Relaxed structures: P4/mmm TiAlN2(001) [rock salt (100)] on P63/mmc YCuO2(11-22)

8 cells of TiAlN2(001) on 1 of YCuO2(11-22), with [100] along [1-100]; the film is strained by +4.2% and +1.6% in the plane and −1.6% along its normal. The learned potential PET-MAD placed the film on the substrate, for up to three pairs of terminations. DFT then relaxed up to 6 Å on each side of the interface, with the rest of the substrate held and the rest of the film rigid, and the same atoms of each slab alone.

The interface (24 Al, 22 Cu, 48 N, 44 O, 24 Ti and 22 Y atoms), relaxed in r2SCAN+rVV10:
184
Lattice="6.0948 0 0 0 11.8803 0 0 0 44.8" pbc="T T F"
O 0.979 6.693 7.08
Cu 1.133 8.359 7.662
O 1.173 10.129 8.053
Y 5.937 5.588 8.311
Y 3.039 11.124 8.392
O 4.909 0.304 8.694
O 3.962 6.238 8.665
Cu 3.879 7.962 9.104
Cu 4.952 2.003 9.241
O 5.035 3.776 9.597
O 4.029 9.686 9.622
Y 6.091 10.678 9.828
Y 3.103 4.872 10.058
O 1.004 5.669 10.218
O 2.049 11.663 10.242
Cu 1.038 7.432 10.727
Cu 2.096 1.5 10.792
O 2.066 3.236 11.282
O 1.016 9.149 11.305
Y 0.016 4.115 11.586
Y 3.045 10.121 11.64
O 5.08 11.089 11.918
O 4.107 5.165 11.952
Cu 5.071 0.938 12.445
Cu 4.087 6.889 12.484
O 5.079 2.67 12.988
O 4.063 8.61 12.988
Y 3.047 3.648 13.291
Y 0 9.588 13.291
O 1.016 4.626 13.595
O 2.032 10.566 13.595
Cu 2.032 0.417 14.131
Cu 1.016 6.357 14.131
O 2.032 2.148 14.668
O 1.016 8.089 14.668
Y 0 3.127 14.972
Y 3.047 9.067 14.972
O 4.063 4.105 15.275
O 5.079 10.045 15.275
Cu 4.063 5.836 15.812
Cu 5.079 11.776 15.812
O 5.079 1.627 16.349
O 4.063 7.568 16.349
Y 3.047 2.606 16.652
Y 0 8.546 16.652
O 1.016 3.584 16.956
O 2.032 9.524 16.956
Cu 1.016 5.315 17.492
Cu 2.032 11.255 17.492
O 2.032 1.106 18.029
O 1.016 7.046 18.029
Y 0 2.085 18.333
Y 3.047 8.025 18.333
O 4.063 3.063 18.636
O 5.079 9.003 18.636
Cu 4.063 4.794 19.173
Cu 5.079 10.734 19.173
O 5.079 0.585 19.71
O 4.063 6.525 19.71
Y 3.047 1.563 20.013
Y 0 7.503 20.013
O 1.041 2.607 20.263
O 2.027 8.462 20.304
Cu 1.059 4.306 20.857
Cu 1.969 10.178 20.868
O 1.956 0.043 21.323
O 1.03 6.01 21.433
Y 6.082 1.17 21.656
Y 3.044 7.055 21.705
O 5.118 7.92 21.996
O 3.967 1.944 22.078
Cu 5.141 9.716 22.388
Cu 3.92 3.67 22.604
O 5.129 11.493 22.86
O 4.012 5.425 23.111
Y 2.948 0.003 23.347
Y 6.051 6.382 23.407
O 1.174 1.489 23.615
O 1.935 7.393 23.713
Cu 1.201 3.22 24.164
Cu 1.709 9.16 24.226
Cu 4.274 9.181 24.631
Y 5.885 0.367 24.916
O 1.02 4.88 24.953
Y 3 6.017 24.974
O 4.844 7.39 25.043
O 1.249 10.746 25.105
O 4.065 11.004 25.213
Al 0.806 4.582 26.794
Al 5.09 7.553 26.859
Al 0.937 10.431 26.915
Al 3.889 10.577 26.963
N 0.303 0.568 27.241
N 5.446 3.489 27.258
N 2.388 3.558 27.297
N 0.461 6.442 27.301
N 3.481 6.457 27.277
N 5.486 9.419 27.281
N 3.356 0.562 27.444
N 2.464 9.405 27.362
Al 1.853 1.704 27.528
Al 4.852 1.711 27.636
Al 3.969 4.605 27.592
Al 1.928 7.605 27.61
Ti 3.112 0.297 29.536
N 1.528 1.855 29.544
Ti 6.075 3.45 29.534
Ti 0.042 6.286 29.481
Ti 5.96 9.301 29.469
Ti 3.012 9.36 29.529
Ti 0.095 0.294 29.553
N 4.6 1.876 29.575
Ti 2.864 3.413 29.616
N 4.519 4.843 29.567
Ti 3.132 6.339 29.619
N 1.538 7.81 29.559
N 1.499 4.875 29.714
N 4.575 7.817 29.665
N 1.508 10.772 29.658
N 4.566 10.773 29.659
N 0.014 0.403 31.608
N 3.062 0.409 31.612
Al 1.526 1.849 31.597
Al 4.582 1.873 31.567
N 3.03 3.345 31.628
N 6.056 3.357 31.6
Al 4.558 4.841 31.612
N 3.054 6.334 31.636
N 6.09 6.333 31.608
Al 1.507 7.835 31.577
Al 4.594 7.82 31.617
N 3.012 9.298 31.617
N 6.088 9.29 31.609
Al 1.503 10.754 31.623
Al 4.559 10.777 31.63
Al 1.477 4.876 31.651
Ti 3.038 0.392 33.666
Ti 6.085 0.392 33.666
N 1.514 1.877 33.666
N 4.561 1.877 33.666
Ti 3.038 3.362 33.666
Ti 6.085 3.362 33.666
N 1.514 4.847 33.666
N 4.561 4.847 33.666
Ti 3.038 6.332 33.666
Ti 6.085 6.332 33.666
N 1.514 7.817 33.666
N 4.561 7.817 33.666
Ti 3.038 9.302 33.666
Ti 6.085 9.302 33.666
N 1.514 10.787 33.666
N 4.561 10.787 33.666
N 3.036 0.392 35.711
N 6.083 0.392 35.711
Al 1.517 1.877 35.71
Al 4.565 1.877 35.71
N 3.036 3.362 35.711
N 6.083 3.362 35.711
Al 1.517 4.847 35.71
Al 4.565 4.847 35.71
N 3.036 6.332 35.711
N 6.083 6.332 35.711
Al 1.517 7.817 35.71
Al 4.565 7.817 35.71
N 3.036 9.302 35.711
N 6.083 9.302 35.711
Al 1.517 10.787 35.71
Al 4.565 10.787 35.71
Ti 3.033 0.391 37.683
Ti 6.081 0.391 37.683
N 1.51 1.877 37.714
N 4.558 1.877 37.714
Ti 3.033 3.361 37.683
Ti 6.081 3.361 37.683
N 1.51 4.847 37.714
N 4.558 4.847 37.714
Ti 3.033 6.331 37.683
Ti 6.081 6.331 37.683
N 1.51 7.817 37.714
N 4.558 7.817 37.714
Ti 3.033 9.301 37.683
Ti 6.081 9.301 37.683
N 1.51 10.787 37.714
N 4.558 10.787 37.714

The strained slab of P4/mmm TiAlN2(001) [rock salt (100)] alone (24 Al, 48 N and 24 Ti atoms), relaxed in r2SCAN+rVV10:
96
Lattice="6.0948 0 0 0 11.8803 0 0 0 24" pbc="T T F"
N 0.445 0.533 6.785
N 3.492 0.534 6.785
N 2.522 3.504 6.784
N 5.57 3.504 6.784
N 0.445 6.474 6.785
N 3.493 6.474 6.785
N 2.523 9.444 6.784
N 5.57 9.444 6.784
Al 1.971 1.663 6.888
Al 5.019 1.663 6.888
Al 0.996 4.632 6.886
Al 4.043 4.633 6.886
Al 1.971 7.603 6.888
Al 5.019 7.603 6.888
Al 0.996 10.572 6.886
Al 4.043 10.573 6.886
Ti 0.045 0.377 9.025
Ti 3.093 0.377 9.025
N 1.516 1.856 9.04
N 4.563 1.856 9.04
Ti 2.924 3.348 9.025
Ti 5.971 3.348 9.025
N 1.454 4.827 9.04
N 4.501 4.827 9.04
Ti 0.045 6.317 9.025
Ti 3.093 6.317 9.025
N 1.516 7.797 9.04
N 4.563 7.797 9.04
Ti 2.924 9.288 9.025
Ti 5.972 9.288 9.025
N 1.454 10.767 9.04
N 4.501 10.767 9.04
N 3.027 0.375 11.071
N 6.074 0.375 11.071
Al 1.506 1.858 11.068
Al 4.553 1.858 11.068
N 2.99 3.345 11.071
N 6.038 3.345 11.071
Al 1.464 4.828 11.068
Al 4.512 4.828 11.068
N 3.027 6.316 11.071
N 6.074 6.316 11.071
Al 1.506 7.798 11.068
Al 4.553 7.798 11.068
N 2.99 9.285 11.071
N 6.038 9.285 11.071
Al 1.464 10.768 11.068
Al 4.512 10.768 11.068
Ti 3.009 0.377 13.123
Ti 6.056 0.377 13.123
N 1.485 1.862 13.123
N 4.532 1.862 13.123
Ti 3.009 3.347 13.123
Ti 6.056 3.347 13.123
N 1.485 4.832 13.123
N 4.532 4.832 13.123
Ti 3.009 6.317 13.123
Ti 6.056 6.317 13.123
N 1.485 7.802 13.123
N 4.532 7.802 13.123
Ti 3.009 9.287 13.123
Ti 6.056 9.287 13.123
N 1.485 10.772 13.123
N 4.532 10.772 13.123
N 3.007 0.377 15.167
N 6.054 0.377 15.167
Al 1.488 1.862 15.166
Al 4.536 1.862 15.166
N 3.007 3.347 15.167
N 6.054 3.347 15.167
Al 1.488 4.832 15.166
Al 4.536 4.832 15.166
N 3.007 6.317 15.167
N 6.054 6.317 15.167
Al 1.488 7.802 15.166
Al 4.536 7.802 15.166
N 3.007 9.287 15.167
N 6.054 9.287 15.167
Al 1.488 10.772 15.166
Al 4.536 10.772 15.166
Ti 3.004 0.376 17.139
Ti 6.052 0.376 17.139
Ti 3.004 3.346 17.139
Ti 6.052 3.346 17.139
Ti 3.004 6.316 17.139
Ti 6.052 6.316 17.139
Ti 3.004 9.286 17.139
Ti 6.052 9.286 17.139
N 1.481 1.862 17.17
N 4.529 1.862 17.17
N 1.481 4.832 17.17
N 4.529 4.832 17.17
N 1.481 7.802 17.17
N 4.529 7.802 17.17
N 1.481 10.772 17.17
N 4.529 10.772 17.17

The interface (24 Al, 22 Cu, 48 N, 44 O, 24 Ti and 22 Y atoms), relaxed in r2SCAN+rVV10:
184
Lattice="6.0948 0 0 0 11.8803 0 0 0 44.8" pbc="T T F"
O 0.979 6.693 7.155
Cu 1.133 8.359 7.737
O 1.173 10.129 8.128
Y 5.937 5.588 8.386
Y 3.039 11.124 8.466
O 3.962 6.238 8.739
O 4.909 0.304 8.769
Cu 3.879 7.962 9.179
Cu 4.952 2.003 9.315
O 5.035 3.776 9.671
O 4.029 9.686 9.697
Y 6.091 10.678 9.902
Y 3.103 4.872 10.132
O 1.004 5.669 10.293
O 2.049 11.663 10.316
Cu 1.038 7.432 10.802
Cu 2.096 1.5 10.866
O 2.066 3.236 11.357
O 1.016 9.149 11.38
Y 0.016 4.115 11.661
Y 3.045 10.121 11.715
O 4.107 5.165 12.027
O 5.08 11.089 11.992
Cu 5.071 0.938 12.52
Cu 4.087 6.889 12.559
O 5.079 2.67 13.063
O 4.063 8.61 13.063
Y 3.047 3.648 13.366
Y 0 9.588 13.366
O 1.016 4.626 13.669
O 2.032 10.566 13.669
Cu 2.032 0.417 14.206
Cu 1.016 6.357 14.206
O 2.032 2.148 14.743
O 1.016 8.089 14.743
Y 0 3.127 15.046
Y 3.047 9.067 15.046
O 4.063 4.105 15.35
O 5.079 10.045 15.35
Cu 4.063 5.836 15.887
Cu 5.079 11.776 15.887
O 5.079 1.627 16.424
O 4.063 7.568 16.424
Y 3.047 2.606 16.727
Y 0 8.546 16.727
O 1.016 3.584 17.03
O 2.032 9.524 17.03
Cu 1.016 5.315 17.567
Cu 2.032 11.255 17.567
O 2.032 1.106 18.104
O 1.016 7.046 18.104
Y 0 2.085 18.407
Y 3.047 8.025 18.407
O 4.063 3.063 18.711
O 5.079 9.003 18.711
Cu 4.063 4.794 19.248
Cu 5.079 10.734 19.248
O 5.079 0.585 19.785
O 4.063 6.525 19.785
Y 3.047 1.563 20.088
Y 0 7.503 20.088
O 1.05 2.618 20.327
O 2.025 8.491 20.381
Cu 1.04 4.322 20.924
Cu 1.982 10.212 20.926
O 1.992 0.044 21.478
O 1.008 6.021 21.526
Y 6.093 1.202 21.733
Y 3.042 7.028 21.747
O 3.98 1.953 22.13
O 5.09 7.954 22.07
Cu 5.139 9.724 22.484
Cu 3.979 3.687 22.631
O 5.127 11.498 22.882
O 4.058 5.453 23.069
Y 3.006 0.224 23.492
Y 6.044 6.427 23.531
O 1.159 1.564 23.673
O 1.943 7.455 23.761
Cu 1.096 3.252 24.375
Cu 1.745 9.143 24.42
Cu 4.398 9.156 24.833
Y 5.962 0.255 24.92
Y 3.001 5.93 24.946
O 1.027 4.953 25.067
O 1.525 10.813 25.125
O 4.728 7.363 25.154
O 4.179 10.934 25.263
Ti 4.505 7.714 27.198
Ti 1.427 10.705 27.197
Ti 4.36 10.685 27.192
N 5.964 0.311 27.3
Ti 4.371 1.863 27.302
Ti 1.284 4.753 27.262
N 2.91 6.246 27.302
N 2.891 0.35 27.424
Ti 1.419 1.859 27.365
N 2.903 3.294 27.358
N 5.942 3.288 27.411
Ti 4.507 4.725 27.41
N 5.964 6.246 27.449
Ti 1.374 7.778 27.383
N 2.906 9.203 27.388
N 5.977 9.223 27.369
Al 5.944 0.288 29.291
Al 2.917 6.258 29.312
N 4.434 7.735 29.342
Al 2.941 9.226 29.347
Al 5.93 9.272 29.337
N 1.375 10.714 29.346
N 4.438 10.71 29.349
Al 2.915 0.282 29.357
N 1.362 1.808 29.365
N 4.464 1.784 29.367
Al 2.886 3.313 29.369
Al 5.963 3.257 29.391
N 1.4 4.768 29.358
N 4.391 4.773 29.387
Al 5.964 6.278 29.386
N 1.418 7.722 29.364
N 2.91 0.312 31.411
N 5.957 0.309 31.429
Ti 1.387 1.792 31.408
Ti 4.437 1.792 31.406
N 2.909 3.28 31.422
N 5.958 3.284 31.425
Ti 1.393 4.775 31.408
Ti 4.422 4.774 31.41
N 2.911 6.258 31.432
N 5.958 6.257 31.416
Ti 1.397 7.742 31.402
Ti 4.432 7.737 31.406
N 2.914 9.227 31.416
N 5.957 9.225 31.411
Ti 1.379 10.712 31.402
Ti 4.438 10.714 31.414
Al 2.911 0.313 33.467
Al 5.958 0.313 33.467
N 1.387 1.798 33.467
N 4.434 1.798 33.467
Al 2.911 3.283 33.467
Al 5.958 3.283 33.467
N 1.387 4.769 33.467
N 4.434 4.769 33.467
Al 2.911 6.253 33.467
Al 5.958 6.253 33.467
N 1.387 7.739 33.467
N 4.434 7.739 33.467
Al 2.911 9.224 33.467
Al 5.958 9.224 33.467
N 1.387 10.709 33.467
N 4.434 10.709 33.467
N 2.909 0.314 35.501
N 5.957 0.314 35.501
Ti 1.386 1.799 35.517
Ti 4.434 1.799 35.517
N 2.909 3.284 35.501
N 5.957 3.284 35.501
Ti 1.386 4.769 35.517
Ti 4.434 4.769 35.517
N 2.909 6.254 35.501
N 5.957 6.254 35.501
Ti 1.386 7.739 35.517
Ti 4.434 7.739 35.517
N 2.909 9.224 35.501
N 5.957 9.224 35.501
Ti 1.386 10.709 35.517
Ti 4.434 10.709 35.517
Al 2.913 0.315 37.537
Al 5.96 0.315 37.537
Al 2.913 3.285 37.537
Al 5.96 3.285 37.537
Al 2.913 6.255 37.537
Al 5.96 6.255 37.537
Al 2.913 9.226 37.537
Al 5.96 9.226 37.537
N 1.381 1.799 37.624
N 4.428 1.799 37.624
N 1.381 4.769 37.624
N 4.428 4.769 37.624
N 1.381 7.739 37.624
N 4.428 7.739 37.624
N 1.381 10.709 37.624
N 4.428 10.709 37.624

The strained slab of P4/mmm TiAlN2(001) [rock salt (100)] alone (24 Al, 48 N and 24 Ti atoms), relaxed in r2SCAN+rVV10:
96
Lattice="6.0948 0 0 0 11.8803 0 0 0 24" pbc="T T F"
N 2.921 0.315 6.849
N 5.969 0.316 6.849
N 2.921 3.285 6.849
N 5.969 3.285 6.849
N 2.921 6.255 6.849
N 5.969 6.255 6.849
N 2.921 9.226 6.849
N 5.969 9.226 6.849
Ti 1.396 1.8 6.881
Ti 4.444 1.8 6.881
Ti 1.397 4.77 6.881
Ti 4.445 4.77 6.881
Ti 1.397 7.74 6.881
Ti 4.444 7.74 6.881
Ti 1.398 10.71 6.881
Ti 4.445 10.711 6.881
Al 2.922 0.315 8.87
Al 5.97 0.315 8.87
N 1.397 1.8 8.859
N 4.444 1.801 8.859
Al 2.922 3.285 8.87
Al 5.97 3.285 8.87
N 1.397 4.771 8.859
N 4.445 4.77 8.859
Al 2.922 6.255 8.87
Al 5.97 6.255 8.87
N 1.397 7.74 8.859
N 4.445 7.741 8.859
Al 2.922 9.225 8.87
Al 5.97 9.225 8.87
N 1.397 10.71 8.859
N 4.445 10.71 8.859
N 2.922 0.315 10.915
N 5.969 0.315 10.915
Ti 1.398 1.8 10.919
Ti 4.445 1.8 10.919
N 2.922 3.285 10.915
N 5.969 3.285 10.915
Ti 1.398 4.77 10.919
Ti 4.445 4.77 10.919
N 2.922 6.255 10.915
N 5.969 6.255 10.915
Ti 1.398 7.74 10.919
Ti 4.445 7.74 10.919
N 2.922 9.225 10.915
N 5.969 9.225 10.915
Ti 1.398 10.71 10.919
Ti 4.445 10.71 10.919
Al 2.922 0.315 12.97
Al 5.97 0.315 12.97
N 1.398 1.8 12.97
N 4.446 1.8 12.97
Al 2.922 3.285 12.97
Al 5.97 3.285 12.97
N 1.398 4.77 12.97
N 4.446 4.77 12.97
Al 2.922 6.255 12.97
Al 5.97 6.255 12.97
N 1.398 7.74 12.97
N 4.446 7.74 12.97
Al 2.922 9.225 12.97
Al 5.97 9.225 12.97
N 1.398 10.71 12.97
N 4.446 10.71 12.97
N 2.921 0.315 15.004
N 5.968 0.315 15.004
Ti 1.398 1.8 15.021
Ti 4.445 1.8 15.021
N 2.921 3.285 15.004
N 5.968 3.285 15.004
Ti 1.398 4.77 15.021
Ti 4.445 4.77 15.021
N 2.921 6.255 15.004
N 5.968 6.255 15.004
Ti 1.398 7.741 15.021
Ti 4.445 7.741 15.021
N 2.921 9.225 15.004
N 5.968 9.225 15.004
Ti 1.398 10.711 15.021
Ti 4.445 10.711 15.021
Al 2.924 0.317 17.041
Al 5.971 0.317 17.041
Al 2.924 3.287 17.041
Al 5.971 3.287 17.041
Al 2.924 6.257 17.041
Al 5.971 6.257 17.041
Al 2.924 9.227 17.041
Al 5.971 9.227 17.041
N 1.392 1.8 17.127
N 4.44 1.8 17.127
N 1.392 4.771 17.127
N 4.44 4.771 17.127
N 1.392 7.741 17.127
N 4.44 7.741 17.127
N 1.392 10.711 17.127
N 4.44 10.711 17.127
